Relaxed structures: amorphous SiO2/HfO2 with an oxide layer of 75% La and 25% Sc

Each slab has the added oxide between SiO2 below and HfO2 above. Learned potentials melted, quenched and relaxed it. DFT then relaxed only its middle, for up to 12 steps.

A slab (Hf24La6O108Sc2Si24), relaxed in r2SCAN:
164
Lattice="10.5 0 0 0 10.5 0 0 0 29" pbc="T T F"
O 1.267 0.123 5.129
O 0.49 7.967 5.234
O 6.557 0.323 5.324
O 2.345 2.781 5.301
O 3.813 0.568 5.441
O 9.202 10.196 5.37
O 9.549 5.747 5.622
O 5.148 8.707 5.73
Si 0.176 9.542 5.701
Si 2.338 1.19 5.759
O 1.743 5.409 5.786
O 7.135 4.186 5.947
O 4.388 4.452 6.014
Si 0.481 6.482 6.019
O 7.004 6.656 6.043
Si 5.132 10.328 5.986
Si 2.765 4.144 6.156
Si 8.097 5.47 6.323
Si 7.849 10.387 6.254
Si 6.256 7.944 6.661
Si 5.749 4.013 6.838
O 7.51 8.94 6.925
O 1.971 1.234 7.342
O 0.181 9.492 7.315
O 5.652 2.505 7.392
O 7.8 0.941 7.516
O 5.297 0.058 7.612
O 0.517 6.892 7.593
O 2.685 3.723 7.726
O 8.501 5.274 7.898
O 5.387 7.601 7.992
Si 6.307 1.23 8.163
O 5.978 4.854 8.228
Si 0.326 8.301 8.384
Si 2.272 2.344 8.472
Si 7.306 5.301 9.089
O 1.731 8.499 9.166
O 3.498 1.878 9.506
O 9.667 8.237 9.526
Si 5.545 7.681 9.569
O 6.422 1.393 9.741
O 1.242 2.53 9.78
O 6.793 6.654 9.858
O 4.027 7.237 9.88
Si 2.628 7.843 10.319
O 5.763 9.075 10.303
O 7.884 4.479 10.386
Si 2.666 2.583 10.724
O 3.097 4.11 10.755
O 1.965 6.518 10.994
Si 9.527 8.725 11.077
O 9.855 10.271 11.232
O 2.828 9.072 11.364
La 5.959 0.269 11.577
Si 2.874 5.382 11.7
O 8.011 8.509 11.656
O 4.398 5.873 11.948
Si 8.074 4.403 12.014
O 2.455 1.893 12.122
O 10.414 7.788 12.107
La 10.463 1.643 12.184
O 8.579 2.936 12.401
O 9.209 5.467 12.604
O 6.673 4.79 12.806
Si 2.822 9.308 12.949
O 2.19 4.974 13.089
Si 5.515 5.89 13.063
O 6.176 7.356 13.131
Si 7.471 8.325 13.179
Si 9.874 6.788 13.271
O 4.065 10.32 13.339
O 1.51 10.122 13.505
O 6.957 9.732 13.721
O 2.948 7.948 13.796
O 8.687 7.65 14.061
Sc 2.723 1.399 14.188
O 0.765 2.07 14.435
O 4.659 5.708 14.473
O 0.443 6.543 14.475
Hf 2.493 6.104 14.73
O 4.184 2.495 14.831
La 5.22 9.468 15.501
La 1.022 9.19 15.651
O 2.776 0.258 15.988
O 6.048 0.99 15.977
Si 5.237 2.377 16.044
La 0.308 3.547 15.983
O 6.181 3.719 16.045
O 2.313 4.588 16.035
O 6.415 7.379 15.998
Hf 5.625 5.618 16.286
O 2.504 7.535 16.255
O 4.348 2.362 17.512
O 9.591 9.653 17.524
O 9.572 5.346 17.64
La 8.224 7.593 17.567
O 4.291 5.914 17.694
O 1.686 2.371 17.836
O 9.49 2.389 17.757
O 4.216 9.299 17.834
O 6.895 5.549 17.935
O 6.901 9.553 17.87
Hf 2.957 0.59 18.049
O 1.672 9.358 17.988
O 7.024 2.317 18.184
Sc 2.887 4.148 18.15
O 1.766 5.867 18.242
Hf 8.189 0.606 18.282
Hf 2.896 7.605 18.283
Hf 8.225 3.986 18.432
O 9.732 7.569 19.367
Hf 0.251 9.339 19.445
Hf 5.593 9.315 19.428
O 4.399 0.66 19.52
Hf 0.378 2.318 19.469
Hf 5.504 2.365 19.488
O 4.413 4.088 19.534
Hf 0.251 5.787 19.474
Hf 5.559 5.867 19.523
O 9.611 0.589 19.707
O 4.383 7.545 19.688
O 1.68 0.628 19.83
O 6.885 7.576 19.82
O 1.646 3.982 19.905
O 9.612 4.018 19.853
O 6.928 0.512 19.955
O 6.907 4.122 20.002
O 1.66 7.709 19.961
O 0.512 2.333 21.585
O 5.758 2.338 21.59
O 0.503 5.836 21.588
O 5.755 5.832 21.575
O 0.505 9.327 21.59
O 5.758 9.328 21.583
O 3.036 2.331 21.784
O 8.285 2.335 21.778
O 3.03 5.832 21.777
O 8.283 5.835 21.787
O 3.033 9.33 21.778
O 8.284 9.336 21.791
Hf 1.921 0.581 22.069
Hf 7.172 0.585 22.074
Hf 1.92 4.081 22.068
Hf 7.169 4.085 22.068
Hf 1.915 7.582 22.072
Hf 7.171 7.584 22.069
Hf 4.504 2.332 23.173
Hf 9.755 2.334 23.167
Hf 4.506 5.831 23.16
Hf 9.754 5.833 23.176
Hf 4.504 9.329 23.166
Hf 9.756 9.333 23.177
O 0.549 0.584 23.54
O 5.798 0.581 23.541
O 0.549 4.085 23.54
O 5.798 4.088 23.541
O 5.797 7.578 23.536
O 3.358 0.58 23.596
O 8.609 0.59 23.602
O 3.358 4.083 23.594
O 8.607 4.082 23.597
O 0.548 7.584 23.55
O 3.357 7.582 23.593
O 8.606 7.585 23.602

A slab (Hf24La6O108Sc2Si24), relaxed in r2SCAN:
164
Lattice="10.5 0 0 0 10.5 0 0 0 30" pbc="T T F"
O 7.506 3.908 5.477
O 5.923 6.235 5.667
O 10.264 2.8 5.755
Si 6.281 4.722 6.239
Si 8.931 3.667 6.264
O 4.933 3.802 6.311
O 3.517 6.931 6.296
O 5.306 8.948 6.309
O 1.143 0.468 6.385
O 2.437 2.69 6.391
Si 5.055 7.336 6.533
O 4.754 1.205 6.603
O 9.44 5.187 6.574
Si 0.943 2.064 6.67
O 1.452 8.335 6.791
Si 3.985 2.627 6.94
O 1.377 5.684 7.116
Si 2.263 7.018 7.299
Si 4.836 10.209 7.268
Si 1.723 9.815 7.37
O 8.547 2.899 7.647
O 6.855 5.044 7.728
O 3.308 9.922 7.695
Si 10.419 5.594 7.795
O 5.298 7.05 8.12
O 0.447 2.175 8.24
O 3.798 2.827 8.544
O 10.167 6.987 8.571
O 5.816 10.239 8.573
Si 6.586 6.3 8.712
Si 9.658 3 8.825
O 7.691 7.498 8.777
O 1.031 9.946 8.792
O 2.628 7.058 8.88
O 10.247 4.505 8.977
Si 9.032 7.279 9.697
Si 3.5 2.152 10.014
Si 5.933 0.444 10.063
O 2.754 0.721 10.133
O 6.351 5.641 10.188
O 7.409 1.047 10.263
O 9.456 2.527 10.305
Si 1.505 10.198 10.268
Si 2.788 7.448 10.444
O 5.011 1.747 10.463
O 8.833 5.904 10.662
O 9.376 8.384 10.766
O 1.927 8.767 10.878
O 4.275 7.806 11.006
O 0.285 0.313 11.069
O 2.716 3.081 11.09
Si 8.187 2.124 11.174
Si 7.48 5.177 11.276
O 2.241 6.189 11.265
O 5.661 9.947 11.292
O 7.397 3.523 11.406
Si 4.843 8.816 12.146
Si 10.321 0.756 12.536
O 8.78 1.388 12.498
Si 2.046 3.041 12.602
O 7.386 5.703 12.765
La 9.748 7.51 12.807
O 0.816 2 12.884
Si 2.341 5.919 12.89
O 1.479 4.51 12.996
O 6.018 8.107 13.03
O 3.84 9.56 13.178
O 3.838 5.737 13.416
O 1.448 7.114 13.541
O 10.334 9.983 13.519
O 3.141 2.602 13.684
La 5.058 1.262 13.808
La 5.838 5.258 14.4
Si 6.697 8.593 14.441
O 8.252 8.102 14.471
O 6.627 10.171 14.685
La 2.031 9.167 14.974
O 6.053 3.05 15.053
O 9.524 2.759 15.531
O 8.446 5.39 15.645
O 6.037 7.552 15.551
La 9.108 0.503 15.793
O 4.078 1.276 15.813
O 0.886 0.448 15.854
La 1.972 2.451 15.992
O 0.033 7.681 15.967
O 2.922 6.92 16.14
Si 9.384 4.174 16.284
O 0.452 4.728 16.402
Hf 8.69 7.29 16.45
Sc 5.296 2.502 16.822
O 3.768 3.823 16.943
Sc 4.571 7.801 16.925
O 3.359 9.371 16.933
O 7.991 9.068 17.034
Hf 1.3 6.455 17.077
O 8.809 3.974 17.78
O 8.517 1.046 18.094
O 2.446 1.332 18.349
O 5.181 6.396 18.3
O 9.1 6.605 18.323
O 5.562 0.971 18.425
O 5.477 8.96 18.431
O 5.843 3.577 18.565
O 2.215 5.44 18.644
O 1.149 7.804 18.584
Hf 4.15 4.666 18.728
Hf 7.323 9.921 18.731
Hf 3.799 10.285 18.682
Hf 9.038 4.534 19.617
O 9.224 9.538 19.578
O 0.111 3.082 19.779
O 3.522 8.478 19.87
Hf 9.241 1.384 19.955
Hf 2.071 6.929 20.035
Hf 5.336 7.506 20.002
Hf 1.994 2.128 20.103
Hf 5.819 2.221 20.06
O 3.794 3.235 20.117
Hf 9.059 7.622 20.094
O 7.163 8.337 20.115
O 7.845 3.035 20.172
O 7.272 0.644 20.516
O 3.877 0.707 20.541
O 7.716 5.856 20.512
O 3.957 5.968 20.536
O 0.188 6.064 20.532
O 0.576 0.697 20.583
O 2.153 1.901 22.189
O 5.654 1.905 22.189
O 9.155 1.9 22.19
O 2.152 7.149 22.173
O 9.156 7.149 22.176
O 5.65 7.153 22.172
O 2.153 4.619 22.373
O 5.655 4.624 22.376
O 9.157 4.619 22.371
O 2.153 9.874 22.38
O 5.655 9.877 22.383
O 9.153 9.873 22.38
Hf 0.404 0.488 22.672
Hf 3.903 0.488 22.671
Hf 7.405 0.489 22.673
Hf 0.406 5.736 22.655
Hf 3.903 5.735 22.654
Hf 7.407 5.735 22.652
Hf 2.154 3.151 23.771
Hf 5.655 3.153 23.77
Hf 9.156 3.153 23.77
Hf 2.152 8.395 23.762
Hf 5.653 8.396 23.762
Hf 9.153 8.397 23.763
O 0.407 1.854 24.147
O 3.905 1.853 24.146
O 7.405 1.856 24.148
O 0.407 7.099 24.131
O 3.902 7.098 24.13
O 7.402 7.101 24.126
O 0.404 4.298 24.189
O 3.903 4.296 24.187
O 7.407 4.298 24.186
O 0.401 9.541 24.193
O 3.902 9.54 24.191
O 7.404 9.541 24.195

A slab (Hf24La6O108Sc2Si24), relaxed in r2SCAN:
164
Lattice="10.5 0 0 0 10.5 0 0 0 29" pbc="T T F"
O 0.204 5.249 5.208
O 2.096 7.242 5.341
O 9.776 2.42 5.463
O 7.37 8.236 5.546
O 7.091 1.838 5.609
O 10 7.893 5.564
O 4.869 7.239 5.677
O 8.949 10.359 5.672
Si 0.604 6.722 5.829
Si 10.411 3.842 6.045
Si 8.625 1.405 6.095
Si 8.78 8.806 6.145
O 4.255 3.054 6.213
Si 3.409 7.758 6.186
O 3.461 9.398 6.211
Si 6.324 7.329 6.399
Si 5.748 2.313 6.496
O 1.421 3.504 6.628
O 7.015 5.874 6.588
O 5.224 0.851 7.017
O 9.135 4.276 6.958
Si 2.862 2.906 7.135
Si 3.783 0.12 7.242
O 2.651 1.291 7.204
O 6.499 3.457 7.368
Si 7.624 4.631 7.412
O 0.657 6.54 7.446
O 8.755 1.414 7.738
O 3.221 7.095 7.664
O 8.639 8.682 7.794
O 6.136 8.044 7.863
Si 1.826 6.92 8.488
O 3.176 3.6 8.593
O 3.758 9.966 8.703
Si 7.291 8.768 8.753
O 7.843 4.937 8.976
O 7.026 10.352 9.001
Si 8.274 0.949 9.191
O 1.633 8.369 9.201
O 1.646 5.649 9.452
Si 2.382 4.273 9.843
O 9.793 0.963 9.908
Si 2.979 9.052 9.85
O 7.435 1.93 10.128
O 5.653 6.053 10.115
O 7.802 8.143 10.128
O 1.3 3.125 10.342
Si 7.068 5.335 10.346
O 3.757 7.73 10.434
Si 0.082 2.093 10.813
O 3.466 4.883 10.892
Si 4.324 6.316 11.054
O 2.56 10.034 11.063
O 6.787 3.998 11.226
O 9.42 3.098 11.357
Si 7.818 2.749 11.45
O 7.911 6.1 11.516
Si 8.306 7.682 11.607
O 9.883 7.73 11.922
O 0.753 1.248 12.021
Si 1.814 0.022 12.425
O 4.648 6.437 12.615
O 7.412 8.488 12.658
O 7.466 2.237 12.893
O 1 9.33 13.15
O 1.556 6.696 13.262
Si 0.354 7.792 13.269
O 2.733 0.803 13.475
La 6.199 4.709 13.639
La 1.838 3.029 13.934
O 3.599 4.355 13.897
Si 7.136 9.139 14.134
O 5.855 10.164 14.15
Hf 3.213 6.299 14.355
O 8.3 10.201 14.536
Sc 6.927 1.368 14.572
O 10.019 7.736 14.624
O 5.533 2.848 14.784
O 8.266 4.601 14.924
O 3.847 8.118 14.884
O 10.481 3.029 15.212
O 6.954 7.912 15.18
La 3.867 0.267 15.593
O 5.25 5.703 15.55
Si 9.05 3.442 15.761
La 10.217 9.703 15.899
O 8.105 2.128 15.997
O 2.788 2.477 16.009
O 2.717 5.465 16.16
Hf 5.175 7.758 16.305
O 1.952 9.671 16.316
Hf 4.508 3.733 16.351
La 8.158 6.244 16.811
O 5.486 1.949 17.142
O 5.371 9.622 17.076
O 8.928 3.977 17.338
O 9.118 8.306 17.488
O 0.154 0.979 17.738
O 6.111 4.358 17.707
O 3.683 7.518 17.733
Hf 1.729 2.305 17.913
O 0.935 4.243 17.928
O 6.431 7.387 17.928
Hf 7.337 2.611 17.994
O 1.101 7.498 17.997
O 2.914 0.712 18.172
Hf 2.281 5.817 18.164
O 7.814 0.664 18.328
O 3.515 3.679 18.276
Hf 2.311 9.185 18.299
Sc 7.479 9.208 18.352
O 9.046 6.014 19.075
La 4.968 0.61 19.19
Hf 10.08 4.3 19.43
Hf 10.127 7.721 19.43
Hf 9.713 0.761 19.524
O 8.841 2.647 19.545
Hf 5.079 4.374 19.517
Hf 4.983 7.573 19.503
O 3.694 5.9 19.619
O 3.691 9.137 19.7
O 6.163 2.62 19.832
O 8.932 9.361 19.79
O 0.941 9.468 19.784
O 0.966 2.391 19.853
O 6.262 9.215 19.936
O 0.963 5.882 19.955
O 6.225 5.918 20.029
O 5.055 0.667 21.588
O 10.306 0.668 21.587
O 5.055 4.167 21.59
O 10.306 4.166 21.584
O 5.055 7.666 21.586
O 10.305 7.672 21.586
O 2.334 0.671 21.781
O 7.584 0.664 21.787
O 2.334 4.17 21.783
O 7.582 4.163 21.783
O 2.333 7.672 21.778
O 7.583 7.668 21.785
Hf 1.22 2.42 22.069
Hf 6.468 2.414 22.073
Hf 1.219 5.922 22.067
Hf 6.469 5.916 22.072
Hf 1.216 9.421 22.067
Hf 6.469 9.417 22.072
Hf 3.803 0.668 23.173
Hf 9.056 0.666 23.175
Hf 3.805 4.169 23.174
Hf 9.056 4.165 23.17
Hf 3.803 7.67 23.17
Hf 9.056 7.669 23.172
O 5.1 2.417 23.546
O 10.351 2.42 23.543
O 5.101 5.921 23.546
O 10.352 5.921 23.54
O 5.094 9.417 23.54
O 10.347 9.421 23.542
O 2.658 2.421 23.598
O 7.909 2.417 23.6
O 2.659 5.922 23.593
O 7.911 5.916 23.595
O 2.652 9.421 23.597
O 7.904 9.417 23.605

A slab (Hf24La6O108Sc2Si24), relaxed in r2SCAN:
164
Lattice="10.5 0 0 0 10.5 0 0 0 29" pbc="T T F"
O 7.592 0.254 5.246
O 5.003 0.852 5.236
O 8.409 8.034 5.251
O 2.281 0.068 5.522
O 10.147 10.115 5.472
O 7.334 5.437 5.623
O 4.732 4.597 5.686
O 6.743 2.852 5.791
Si 8.635 9.6 5.773
Si 6.46 1.243 5.906
Si 3.574 0.929 6.034
O 3.147 2.494 5.989
O 2.041 4.934 5.959
O 9.927 5.965 6.056
Si 8.407 6.592 6.081
Si 6.264 4.363 6.241
Si 3.355 4.049 6.374
Si 0.918 10.482 6.42
Si 0.693 5.272 6.827
O 0.814 1.424 7.143
O 8.428 9.501 7.382
O 3.861 0.274 7.51
O 6.341 0.931 7.498
O 0.218 3.897 7.492
O 7.872 6.981 7.573
O 0.94 9.397 7.624
O 5.873 8.886 7.689
O 6.105 4.55 7.873
O 3.555 4.084 8
O 1.153 6.205 8.055
Si 7.405 8.448 8.078
Si 0.314 2.493 8.233
Si 5.293 10.36 8.151
O 9.287 2.164 8.626
Si 4.897 4.13 8.913
Si 0.533 9.38 9.204
O 5.363 2.677 9.464
O 1.233 2.44 9.572
Si 0.622 6.35 9.612
O 9.753 10.311 9.607
O 0.195 7.897 9.714
O 7.636 8.608 9.658
O 5.207 10.41 9.755
Si 9.068 1.231 9.938
O 7.749 3.957 10.016
O 9.824 5.468 9.999
O 4.941 5.207 10.084
O 1.8 9.898 10.066
O 7.523 1.415 10.429
Si 6.673 2.819 10.401
O 1.777 5.974 10.738
Si 8.501 5.113 10.905
O 7.512 6.417 11.021
Si 0.915 2.286 11.169
Si 7.44 8.041 11.167
O 9.87 1.752 11.281
Si 5.277 10.117 11.354
O 5.937 8.625 11.578
Si 2.129 10.116 11.639
O 3.446 4.036 11.705
Si 4.933 4.731 11.656
O 6.012 3.455 11.792
O 1.907 1.234 11.9
O 0.93 3.723 11.856
Si 2.061 4.856 11.898
O 3.725 9.816 11.856
O 5.775 0.775 12.325
O 8.444 8.448 12.334
O 8.729 4.59 12.398
O 5.123 5.977 12.581
O 1.433 9.176 12.704
O 2.216 5.529 13.385
La 3.767 7.678 13.411
La 7.71 2.437 13.469
La 7.977 6.363 14.081
La 9.876 9.309 14.109
La 4.286 1.1 14.36
O 6.804 4.254 14.478
O 10.199 6.957 14.55
O 1.26 3.443 14.678
O 3.934 3.883 14.708
Si 2.434 4.505 14.741
O 4.718 9.344 14.68
O 9.32 1.335 14.896
O 6.311 1.561 15.101
O 5.026 6.677 15.152
O 7.979 8.474 15.343
O 1.979 0.74 15.365
Sc 0.502 2.03 15.759
Hf 5.515 4.76 15.869
O 2.233 5.451 16.047
O 2.7 8.188 15.989
Sc 0.791 7.064 16.201
O 0.248 9.005 16.248
O 7.286 5.974 16.378
Hf 4.746 8.29 16.424
Hf 1.961 9.901 16.873
La 7.715 1.405 16.958
O 6.556 3.591 17.293
Hf 8.115 8.194 17.281
O 4.06 3.738 17.445
O 3.939 10.093 17.403
O 9.221 3.442 17.476
O 6.262 9.109 17.549
O 9.646 6.58 17.574
O 0.681 1.664 17.744
O 4.626 6.524 17.715
O 8.841 9.98 17.851
Hf 7.919 5.012 18.05
Hf 2.892 5.328 18.077
O 1.685 6.979 18.244
O 6.255 1.336 18.73
O 7.314 6.969 18.737
O 1.449 9.776 18.761
Hf 10.418 3.044 19.012
Hf 5.2 3.126 19.011
O 1.246 4.567 18.976
Hf 4.964 10.308 19.108
Hf 10.177 10.145 19.316
Hf 0.131 6.496 19.368
O 6.455 4.694 19.479
Hf 5.563 6.588 19.557
O 3.977 1.464 19.71
O 9.296 4.892 19.701
O 9.39 1.461 19.781
O 3.986 4.989 19.762
O 9.639 8.264 19.781
O 4.587 8.396 19.786
O 2.284 3.13 21.375
O 7.532 3.133 21.386
O 2.281 6.634 21.379
O 7.528 6.636 21.391
O 2.279 10.125 21.375
O 7.527 10.129 21.387
O 4.813 3.129 21.576
O 10.06 3.131 21.58
O 4.811 6.629 21.573
O 10.057 6.631 21.579
O 4.808 10.127 21.581
O 10.056 10.126 21.584
Hf 3.699 1.378 21.858
Hf 8.947 1.379 21.869
Hf 3.697 4.878 21.857
Hf 8.945 4.88 21.872
Hf 3.694 8.377 21.86
Hf 8.941 8.379 21.874
Hf 1.037 3.127 22.963
Hf 6.282 3.128 22.969
Hf 1.032 6.628 22.965
Hf 6.277 6.628 22.973
Hf 1.036 10.125 22.964
Hf 6.281 10.127 22.973
O 2.33 1.375 23.328
O 7.577 1.38 23.34
O 2.33 4.874 23.332
O 7.577 4.876 23.347
O 2.33 8.38 23.338
O 5.135 1.379 23.392
O 10.39 1.379 23.392
O 5.134 4.881 23.389
O 10.389 4.881 23.394
O 5.134 8.375 23.392
O 7.577 8.383 23.352
O 10.388 8.376 23.396

A slab (Hf24La6O108Sc2Si24), relaxed in r2SCAN:
164
Lattice="10.5 0 0 0 10.5 0 0 0 29" pbc="T T F"
O 1.678 7.81 5.046
O 2.26 10.498 5.279
O 1.025 2.388 5.489
O 1.518 5.007 5.544
O 9.948 6.637 5.511
O 4.038 8.484 5.698
O 7.526 5.428 5.817
Si 1.042 6.544 5.828
Si 2.509 8.99 5.804
O 3.497 2.172 6.144
Si 2.102 1.363 6.154
O 5.747 3.474 6.219
O 9.637 4.157 6.237
O 5.216 6.1 6.179
O 5.687 0.768 6.304
Si 0.705 3.779 6.264
Si 9.001 5.64 6.366
Si 6.244 4.941 6.665
Si 4.938 7.596 6.707
Si 4.978 2.168 6.758
O 6.199 8.6 6.979
O 1.365 6.654 7.427
O 2.074 9.091 7.357
Si 6.011 10.142 7.445
O 1.629 1.094 7.703
O 0.963 3.523 7.866
O 8.922 6.267 7.858
O 7.383 0.137 8.113
O 4.189 7.248 8.075
O 9.574 1.588 8.162
O 6.573 4.87 8.272
O 4.911 2.234 8.402
Si 1.471 7.997 8.352
Si 0.591 2.062 8.506
O 4.709 10.22 8.471
O 10.448 8.305 8.779
Si 8.236 1.189 8.981
Si 6.079 3.415 9.08
Si 9.288 7.191 9.176
O 7.41 2.522 9.347
Si 3.888 7.321 9.655
O 2.266 7.614 9.706
O 8.279 8.228 9.96
O 0.725 2.046 10.089
Si 4.62 10.262 10.124
O 9.67 6.043 10.237
O 8.639 0.408 10.317
O 4.386 8.637 10.448
O 4.202 6.005 10.491
O 3.357 0.704 10.638
O 5.763 3.9 10.576
O 3.328 3.517 10.876
O 5.893 0.109 10.999
Si 8.905 9.402 10.991
Si 4.467 4.607 11.326
O 10.449 9.232 11.295
O 0.41 4.2 11.542
Si 3.222 2.065 11.61
Si 0.405 2.576 11.61
Si 9.872 5.427 11.721
La 1.851 8.489 12.167
La 7.358 1.548 12.287
O 9.597 2.045 12.321
O 8.015 9.55 12.329
O 1.78 2.098 12.371
O 8.47 4.834 12.369
O 4.364 1.966 12.747
O 10.484 6.585 12.651
O 4.703 4.831 12.876
Sc 6.161 9.153 12.98
O 4.169 9.033 13.193
O 2.255 6.852 13.819
O 1.876 10.227 13.769
Si 8.376 4.33 13.947
Sc 3.97 0.423 14.039
O 6.056 0.288 14.096
O 7.482 2.976 14.166
O 6.343 7.731 14.387
O 9.877 4.398 14.53
O 7.316 5.336 14.727
Hf 0.366 6.619 14.685
La 5.137 3.713 14.923
O 9.007 7.341 14.967
La 3.937 7.559 15.112
Si 7.487 6.91 15.2
Si 1.642 9.862 15.331
O 3.504 2.015 15.497
O 1.126 8.354 15.568
O 3.287 9.937 15.809
La 1.014 2.953 15.865
O 0.689 0.473 16.008
O 0.85 5.489 16.235
O 4.056 5.471 16.177
O 7.071 6.902 16.753
La 7.506 0.878 17.058
O 5.554 2.289 17.198
Hf 3.896 0.98 17.324
O 9.692 2.04 17.504
O 2.016 1.831 17.731
O 5.521 10.119 17.725
O 2.178 4.266 17.937
O 9.132 4.511 17.913
O 9.183 9.875 17.888
O 2.24 9.89 18.044
Hf 0.446 0.433 18.154
O 5.766 4.834 18.164
Hf 0.442 5.585 18.173
Hf 3.801 5.605 18.164
Hf 7.602 5.831 18.363
O 9.533 6.962 18.549
O 4.319 7.524 18.584
O 1.976 6.749 18.736
O 7.454 2.042 19.106
O 4.031 1.937 19.261
Hf 5.741 3.135 19.299
Hf 5.694 8.875 19.329
Hf 9.226 3.036 19.363
Hf 2.409 8.562 19.431
Hf 2.215 2.95 19.48
O 7.197 7.429 19.457
Hf 8.984 8.648 19.454
O 0.426 1.787 19.737
O 0.444 9.429 19.834
O 0.442 4.396 19.88
O 3.89 4.437 19.901
O 7.407 9.869 19.937
O 7.523 4.438 19.961
O 3.983 9.683 20.02
O 2.195 3.257 21.576
O 5.697 3.257 21.577
O 9.197 3.259 21.579
O 2.196 8.507 21.564
O 5.694 8.509 21.565
O 9.197 8.512 21.563
O 2.196 0.533 21.759
O 5.696 0.534 21.763
O 9.196 0.538 21.761
O 2.196 5.781 21.77
O 5.697 5.781 21.769
O 9.197 5.784 21.759
Hf 0.445 9.919 22.047
Hf 3.945 9.917 22.045
Hf 7.446 9.92 22.046
Hf 0.445 4.666 22.059
Hf 3.946 4.667 22.061
Hf 7.447 4.666 22.061
Hf 9.197 7.254 23.146
Hf 2.196 1.999 23.155
Hf 5.696 1.999 23.157
Hf 9.196 2 23.159
Hf 2.196 7.255 23.152
Hf 5.697 7.256 23.151
O 0.447 3.293 23.532
O 3.945 3.292 23.53
O 7.445 3.292 23.533
O 0.445 8.545 23.517
O 3.944 8.546 23.518
O 7.443 8.545 23.515
O 0.446 0.85 23.577
O 3.944 0.851 23.575
O 7.446 0.85 23.579
O 0.442 6.105 23.581
O 3.947 6.106 23.584
O 7.45 6.106 23.581

A slab (Hf24La6O108Sc2Si24), relaxed in r2SCAN:
164
Lattice="10.5 0 0 0 10.5 0 0 0 30" pbc="T T F"
O 5.72 2.302 5.545
O 0.426 2.668 5.48
O 3.056 2.138 5.602
O 8.345 2.953 5.632
O 6.562 4.777 6.11
Si 6.883 3.196 6.24
Si 9.728 3.36 6.34
Si 4.426 1.811 6.393
Si 1.737 2.535 6.435
O 4.343 6.039 6.435
O 10.031 4.957 6.465
O 3.531 8.483 6.513
O 1.696 6.511 6.614
O 4.562 0.267 6.769
Si 3.181 6.99 7.015
O 1.871 3.975 7.204
Si 5.746 5.693 7.159
Si 0.891 5.282 7.305
O 1.403 1.349 7.512
O 6.633 6.939 7.647
Si 4.098 9.515 7.636
O 4.299 2.592 7.816
O 6.863 2.815 7.835
O 9.836 2.84 7.895
O 9.449 0.381 8.369
Si 0.095 1.511 8.467
O 5.412 4.876 8.521
O 5.341 8.984 8.525
Si 5.512 3.273 8.635
O 3.284 7.019 8.649
O 7.892 8.933 8.697
O 0.522 5.616 8.844
O 2.936 9.624 8.787
Si 6.588 8.017 8.851
Si 8.326 10.281 9.463
Si 2.954 8.256 9.689
O 7.026 0.75 9.849
O 0.542 1.458 10.009
O 5.596 2.949 10.197
O 6.57 7.249 10.241
Si 0.626 5.423 10.431
O 1.443 8.215 10.354
O 0.482 3.863 10.639
O 3.949 8.031 10.904
Si 6.175 1.6 10.975
O 9.88 6.254 10.992
O 8.789 9.843 10.97
Si 0.796 2.438 11.271
La 5.077 6.154 11.334
O 1.94 5.737 11.447
O 4.783 0.924 11.523
O 2.436 10.234 11.613
O 2.38 2.288 11.711
Si 1.621 8.887 11.822
Si 3.292 0.992 12.167
O 7.067 2.078 12.198
Si 9.074 9.226 12.432
O 10.29 2.221 12.506
Si 9.324 6.248 12.514
O 0.218 9.332 12.495
O 8.608 7.692 12.675
O 8.419 4.993 12.823
Si 1.742 6.316 12.986
O 2.193 7.868 12.954
Sc 8.155 3.131 13.392
O 0.199 6.167 13.446
O 5.8 6.322 13.449
O 3.183 0.838 13.761
O 8.697 10.036 13.768
O 2.74 5.594 14.045
La 0.484 0.735 14.193
O 6.639 4.072 14.725
Si 6.218 5.642 14.812
O 8.857 1.984 14.89
Si 3.146 6.008 15.581
O 1.512 9.87 15.727
O 4.771 5.737 15.82
La 3.959 10.469 15.774
O 0.654 2.535 15.926
O 3.979 2.679 15.856
O 5.782 8.819 15.871
O 7.086 6.395 15.983
O 2.844 7.525 15.996
La 7.968 9.643 16.007
Si 9.544 2.412 16.316
O 9.672 8.071 16.46
O 2.373 5.096 16.66
O 8.847 3.728 16.846
Hf 2.41 3.001 16.905
La 6.052 3.239 16.926
Hf 1.095 8.378 16.938
O 5.934 0.87 17.062
O 9.35 1.013 17.157
Hf 5.528 7.397 17.245
O 2.623 1.078 17.46
La 8.944 5.966 17.687
O 0.815 6.726 18.346
O 4.843 9.085 18.305
O 7.086 7.498 18.447
O 3.715 3.712 18.476
O 0.947 3.936 18.511
O 2.514 8.734 18.495
O 7.143 4.655 18.576
O 0.295 9.493 18.617
O 4.178 6.564 18.73
Hf 2.373 5.453 18.929
O 7.637 10.034 18.892
Hf 5.763 0.263 18.961
Hf 2.161 0.161 19.125
Sc 9.439 0.476 19.15
O 6.098 2.22 19.501
O 8.935 2.283 19.737
O 3.903 0.993 19.848
O 0.781 1.324 19.87
O 9.243 7.131 19.968
Hf 3.83 8.151 20.029
Hf 0.533 8.021 20.142
Hf 0.276 3.21 20.233
Hf 7.482 3.643 20.183
Hf 7.708 8.418 20.193
Hf 4.213 2.981 20.277
O 2.238 6.83 20.462
O 2.323 4.082 20.675
O 5.728 9.233 20.663
O 5.621 4.319 20.831
O 9.286 4.498 20.773
O 2.254 9.429 20.794
O 9.331 9.562 20.762
O 0.496 3.03 22.394
O 3.998 3.03 22.39
O 7.505 3.028 22.394
O 0.495 8.281 22.383
O 3.997 8.282 22.384
O 7.501 8.277 22.386
O 0.495 0.308 22.577
O 3.999 0.308 22.58
O 7.499 0.305 22.575
O 0.494 5.555 22.585
O 3.995 5.554 22.587
O 7.498 5.554 22.586
Hf 2.243 4.441 22.876
Hf 5.746 4.442 22.878
Hf 9.246 4.437 22.881
Hf 2.245 9.694 22.864
Hf 5.747 9.691 22.867
Hf 9.247 9.688 22.863
Hf 0.495 1.773 23.973
Hf 3.998 1.777 23.972
Hf 7.499 1.77 23.973
Hf 0.494 7.029 23.969
Hf 3.994 7.03 23.97
Hf 7.497 7.027 23.972
O 2.248 3.068 24.347
O 5.745 3.068 24.347
O 2.243 8.321 24.336
O 5.742 8.323 24.342
O 9.246 8.32 24.342
O 2.246 0.627 24.392
O 5.751 0.626 24.396
O 9.245 0.621 24.393
O 9.247 3.065 24.355
O 2.243 5.88 24.4
O 5.746 5.882 24.399
O 9.244 5.878 24.403
